Relaxed point defects in LaOS (Cmce)

Each is one defect in a periodic cell, named by the atoms that it adds and removes. Nearby atoms may have rearranged, and its site needn't be the most stable one. Unless it was free, the lattice is the bulk crystal's, which may come from another functional.

S in place of one La atom (La23O24S25, charge -4, atomic moments summing to 0.6 μB), loosely relaxed in r2SCAN:
72
Lattice="0 0 11.8907 6.6346 -8.9255 5.9453 6.6346 8.9255 5.9453" pbc="T T T"
O 3.329 -4.431 4.48
O 3.238 1.518 4.475
O 3.256 -1.427 4.593
La 4.473 2.922 5.907
La 4.475 -2.897 5.988
La 2.079 0.001 5.962
S 6.552 -6.601 6.728
S 6.595 5.189 6.7
S 6.582 -0.888 6.918
O 3.214 -1.531 7.43
O 3.273 1.44 7.351
O 3.321 4.438 7.405
S 6.644 2.203 8.174
S 6.63 8.142 8.21
S 6.576 -3.791 8.341
La 8.747 -5.999 8.868
La 4.473 -5.934 8.942
La 8.736 -0.018 8.917
La 4.481 5.965 8.937
La 4.467 0.07 8.962
La 8.793 5.95 8.956
S 6.572 -8.158 9.624
S 6.663 3.71 9.634
S 6.641 -2.296 9.804
O 3.799 2.019 9.973
O 3.347 -1.706 10.216
O 9.926 -4.436 10.401
O 9.948 -1.444 10.41
O 9.98 1.517 10.407
S 6.714 0.741 11.147
S 6.575 6.703 11.078
S 6.594 -5.267 11.179
S 3.095 -0.505 11.435
La 8.781 -2.977 11.896
La 11.212 -0.007 11.886
La 4.471 2.959 11.889
La 8.796 2.962 11.864
La 4.469 -2.96 11.988
S 6.723 -0.727 12.632
S 6.575 5.259 12.592
S 6.577 -6.688 12.718
O 9.977 -1.522 13.369
O 9.972 1.439 13.362
O 9.918 4.421 13.368
O 3.466 1.617 13.496
O 3.856 -1.968 13.923
S 6.705 2.297 13.985
S 6.662 -3.69 14.157
S 6.557 8.152 14.161
La 4.485 -5.958 14.845
La 4.499 0.015 14.833
La 4.442 5.935 14.841
La 8.666 5.878 14.8
La 8.779 -5.906 14.857
La 8.751 0.026 14.861
S 6.55 3.785 15.442
S 6.6 -8.137 15.557
S 6.659 -2.183 15.615
O 9.855 4.432 16.341
O 9.861 -4.278 16.358
O 9.934 -1.399 16.355
O 9.944 1.512 16.357
S 6.609 0.913 16.885
S 6.53 6.567 17.017
S 6.592 -5.183 17.077
La 11.108 0.009 17.841
La 8.705 2.949 17.813
La 8.695 -2.929 17.851
O 9.868 -4.439 19.305
O 9.925 -1.499 19.319
O 9.922 1.424 19.319
O 9.886 4.327 19.308

S in place of one O atom (La24O23S25, charge -2), loosely relaxed in r2SCAN:
72
Lattice="0 0 11.8907 6.6346 -8.9255 5.9453 6.6346 8.9255 5.9453" pbc="T T T"
O 3.341 -4.449 4.456
O 3.305 -1.488 4.488
O 3.315 1.519 4.559
La 4.481 -2.986 5.949
La 2.08 0.055 5.99
La 4.477 2.971 5.95
S 6.636 -0.615 6.562
S 6.579 -6.692 6.679
S 6.641 5.112 6.83
O 3.307 -1.517 7.426
O 3.34 1.464 7.43
O 3.29 4.427 7.417
S 6.644 -3.488 7.99
S 6.638 2.152 8.224
S 6.622 8.213 8.187
La 4.487 0.008 8.906
La 8.788 0.012 8.916
La 8.809 5.919 8.904
La 4.462 5.967 8.883
La 4.552 -5.911 8.969
La 8.606 -5.731 9.081
S 6.645 -2.009 9.458
S 6.677 3.689 9.644
S 6.635 -8.142 9.672
O 3.297 1.511 10.322
O 9.957 -4.401 10.435
O 3.323 -1.52 10.371
O 9.938 -1.458 10.409
O 9.968 1.512 10.411
S 6.591 -4.831 10.878
S 6.632 6.709 11.083
S 6.639 0.7 11.183
La 4.536 3.119 11.746
La 2.04 -0.207 11.756
La 4.546 -3.026 11.867
La 8.709 -2.984 11.875
La 11.102 -0.025 11.918
La 8.815 2.961 11.887
S 6.658 5.269 12.599
S 6.631 -0.759 12.683
S 6.649 -7.062 12.957
O 3.334 -1.633 13.381
O 9.913 -1.528 13.387
S 3.257 1.459 13.404
O 9.955 1.452 13.389
O 9.974 4.411 13.378
S 6.63 -3.748 14.089
S 6.656 2.27 14.062
S 6.646 7.979 14.376
La 4.56 -6.004 14.823
La 8.708 -6.01 14.806
La 8.787 5.903 14.843
La 8.803 0.027 14.874
La 4.483 5.954 14.853
La 4.581 -0.135 15.041
S 6.633 3.774 15.524
S 6.669 -2.312 15.626
S 6.575 -8.358 15.801
O 9.945 -4.392 16.31
O 9.982 -1.418 16.335
O 9.977 1.538 16.361
O 9.922 4.472 16.354
S 6.671 0.874 16.976
S 6.634 -5.193 17.115
S 6.598 6.499 17.146
La 8.796 -2.92 17.827
La 8.794 2.976 17.841
La 11.195 0.056 17.866
O 9.945 -4.402 19.3
O 9.972 -1.469 19.319
O 9.939 1.466 19.314
O 9.977 4.383 19.32

S in place of one O atom (La24O23S25, charge -4), loosely relaxed in r2SCAN:
72
Lattice="0 0 11.8907 6.6346 -8.9255 5.9453 6.6346 8.9255 5.9453" pbc="T T T"
O 3.338 -4.445 4.461
O 3.314 -1.505 4.485
O 3.386 1.539 4.524
La 4.516 -2.983 5.941
La 2.179 0.043 5.912
La 4.542 3.039 6.002
S 6.599 -6.709 6.713
S 6.635 -0.396 6.913
S 6.644 4.844 7.015
O 3.319 -1.521 7.424
O 3.31 1.505 7.432
S 6.63 8.039 8.014
S 6.632 -3.643 8.112
S 6.639 2.115 8.614
La 4.455 0.044 8.949
La 4.565 5.93 8.854
La 8.726 5.901 8.859
La 8.743 -5.83 9.026
La 8.804 0.039 8.956
S 6.623 -8.372 9.577
S 6.637 -2.139 9.575
S 6.699 3.712 9.96
O 3.261 1.541 10.336
O 9.937 -4.392 10.439
O 3.324 -1.508 10.366
O 9.913 -1.456 10.425
O 10.006 1.516 10.429
S 6.567 -5.209 10.847
S 6.643 0.548 11.238
S 6.634 6.786 11.234
La 1.957 -0.218 11.662
La 4.52 3.089 11.779
La 4.536 -3.028 11.945
La 11.156 -0.067 11.856
La 8.813 2.929 11.899
La 8.708 -3.001 11.959
S 6.627 -6.812 12.19
S 6.638 5.278 12.693
S 6.629 -0.89 12.804
O 3.292 -1.687 13.349
O 9.951 -4.455 13.38
O 9.948 -1.545 13.378
S 3.312 1.32 13.38
O 9.95 1.384 13.373
O 9.948 4.384 13.378
S 6.622 -4.091 13.795
S 6.635 8.531 13.893
S 6.666 2.22 14.097
La 4.547 -5.887 14.831
La 8.718 -5.89 14.815
La 11.091 2.927 14.849
La 8.754 -0.065 14.9
La 8.754 5.945 14.861
La 4.5 6.002 14.876
La 4.688 -0.189 15.107
S 6.624 -7.952 15.455
S 6.629 3.732 15.562
S 6.678 -2.003 16.071
O 9.961 -4.393 16.318
O 9.996 -1.459 16.327
O 9.899 1.519 16.33
O 9.937 4.478 16.344
S 6.588 6.915 16.623
S 6.64 -5.195 17.14
S 6.646 0.978 17.246
La 8.767 -2.923 17.819
La 11.096 0.037 17.799
La 8.726 3.04 17.873
O 9.95 -4.459 19.321
O 9.947 -1.483 19.324
O 9.952 1.501 19.32
O 9.953 4.41 19.327

S in place of one O atom (La24O23S25, charge -1, atomic moments summing to 0.6 μB), loosely relaxed in r2SCAN:
72
Lattice="0 0 11.8907 6.6346 -8.9255 5.9453 6.6346 8.9255 5.9453" pbc="T T T"
O 3.329 -4.448 4.457
O 3.316 -1.49 4.493
O 3.322 1.521 4.554
La 4.484 -3.002 5.953
La 2.113 0.029 5.972
La 4.49 2.97 5.957
S 6.633 -0.677 6.625
S 6.59 -6.699 6.675
S 6.64 5.169 6.77
O 3.312 -1.53 7.425
O 3.328 1.456 7.43
O 3.303 4.435 7.424
S 6.624 -3.594 8.081
S 6.638 2.182 8.2
S 6.625 8.207 8.187
La 4.528 -5.936 8.944
La 4.488 0.006 8.906
La 8.779 0.008 8.92
La 8.798 5.934 8.901
La 4.476 5.978 8.891
La 8.644 -5.759 9.076
S 6.639 -2.119 9.56
S 6.672 3.717 9.618
S 6.634 -8.155 9.669
O 3.308 1.516 10.321
O 3.304 -4.447 10.401
O 9.956 -4.395 10.437
O 3.314 -1.509 10.366
O 9.943 -1.449 10.405
O 9.956 1.516 10.409
S 6.597 -5.004 11.04
S 6.634 6.694 11.097
S 6.635 0.721 11.167
La 2.029 -0.179 11.735
La 4.55 3.126 11.747
La 4.522 -3.005 11.883
La 8.742 -2.963 11.895
La 11.113 -0.006 11.899
La 8.797 2.959 11.889
S 6.659 5.247 12.608
S 6.633 -0.746 12.662
S 6.641 -6.893 12.819
O 3.324 -1.625 13.368
O 9.93 -1.515 13.382
S 3.277 1.454 13.394
O 9.957 1.453 13.384
O 9.962 4.409 13.377
S 6.631 -3.725 14.104
S 6.658 2.25 14.098
S 6.641 8.065 14.239
La 4.521 -5.978 14.843
La 8.743 -5.982 14.83
La 8.779 5.907 14.841
La 4.492 5.962 14.85
La 8.791 0.022 14.87
La 4.595 -0.139 15.04
S 6.676 -2.296 15.636
S 6.634 3.749 15.56
S 6.585 -8.284 15.688
O 9.947 -4.39 16.316
O 9.969 -1.424 16.344
O 9.97 1.531 16.356
S 6.673 0.808 17.041
S 6.631 -5.204 17.104
S 6.589 6.572 17.111
La 8.786 -2.941 17.841
La 8.789 2.978 17.835
La 11.162 0.03 17.854
O 9.946 -4.406 19.315
O 9.958 -1.482 19.322
O 9.941 1.459 19.316
O 9.966 4.391 19.318

S in place of one O atom (La24O23S25, charge -3, atomic moments summing to 0.6 μB), loosely relaxed in r2SCAN:
72
Lattice="0 0 11.8907 6.6346 -8.9255 5.9453 6.6346 8.9255 5.9453" pbc="T T T"
O 3.326 -4.452 4.465
O 3.326 -1.501 4.49
O 3.387 1.547 4.531
La 2.173 0.045 5.915
La 4.487 -3.004 5.956
La 4.562 3.036 6.002
S 6.593 -6.708 6.721
S 6.635 -0.553 6.792
S 6.647 4.876 7.018
O 3.31 -1.525 7.425
O 3.325 1.491 7.429
S 6.627 -3.661 8.12
S 6.63 8.091 8.074
S 6.636 2.086 8.512
La 4.47 -5.973 8.919
La 4.475 0.019 8.93
La 8.786 0.021 8.938
La 4.564 5.926 8.856
La 8.718 5.895 8.863
La 8.729 -5.805 9.051
S 6.624 -8.305 9.608
S 6.635 -2.161 9.587
S 6.699 3.63 9.907
O 3.283 1.522 10.33
O 3.298 -4.437 10.401
O 9.951 -4.384 10.443
O 3.321 -1.505 10.365
O 9.913 -1.45 10.417
O 9.986 1.507 10.421
S 6.58 -5.131 10.972
S 6.64 0.569 11.233
S 6.634 6.764 11.21
La 1.941 -0.208 11.655
La 11.171 -0.056 11.848
La 4.529 3.085 11.784
La 4.502 -2.995 11.926
La 8.747 -2.963 11.935
La 8.806 2.925 11.909
S 6.634 -6.728 12.336
S 6.644 5.249 12.656
S 6.633 -0.865 12.783
O 9.937 -4.464 13.373
O 3.297 -1.669 13.365
O 9.962 -1.535 13.376
S 3.272 1.349 13.386
O 9.969 1.402 13.378
O 9.943 4.392 13.386
S 6.635 8.513 13.903
S 6.624 -3.948 13.963
S 6.658 2.231 14.106
La 8.753 -5.925 14.836
La 4.516 -5.921 14.851
La 8.778 -0.028 14.876
La 8.733 5.948 14.866
La 4.519 6.009 14.877
La 4.644 -0.173 15.064
S 6.625 -7.956 15.455
S 6.628 3.736 15.579
S 6.679 -2.153 15.873
O 9.966 -4.398 16.323
O 9.977 -1.448 16.33
O 9.912 1.536 16.335
S 6.581 6.925 16.645
S 6.635 -5.208 17.145
S 6.662 0.874 17.164
La 8.788 -2.942 17.835
La 11.1 0.042 17.803
La 8.717 3.04 17.874
O 9.951 -4.446 19.328
O 9.951 -1.485 19.32
O 9.941 1.49 19.319
O 9.968 4.406 19.322
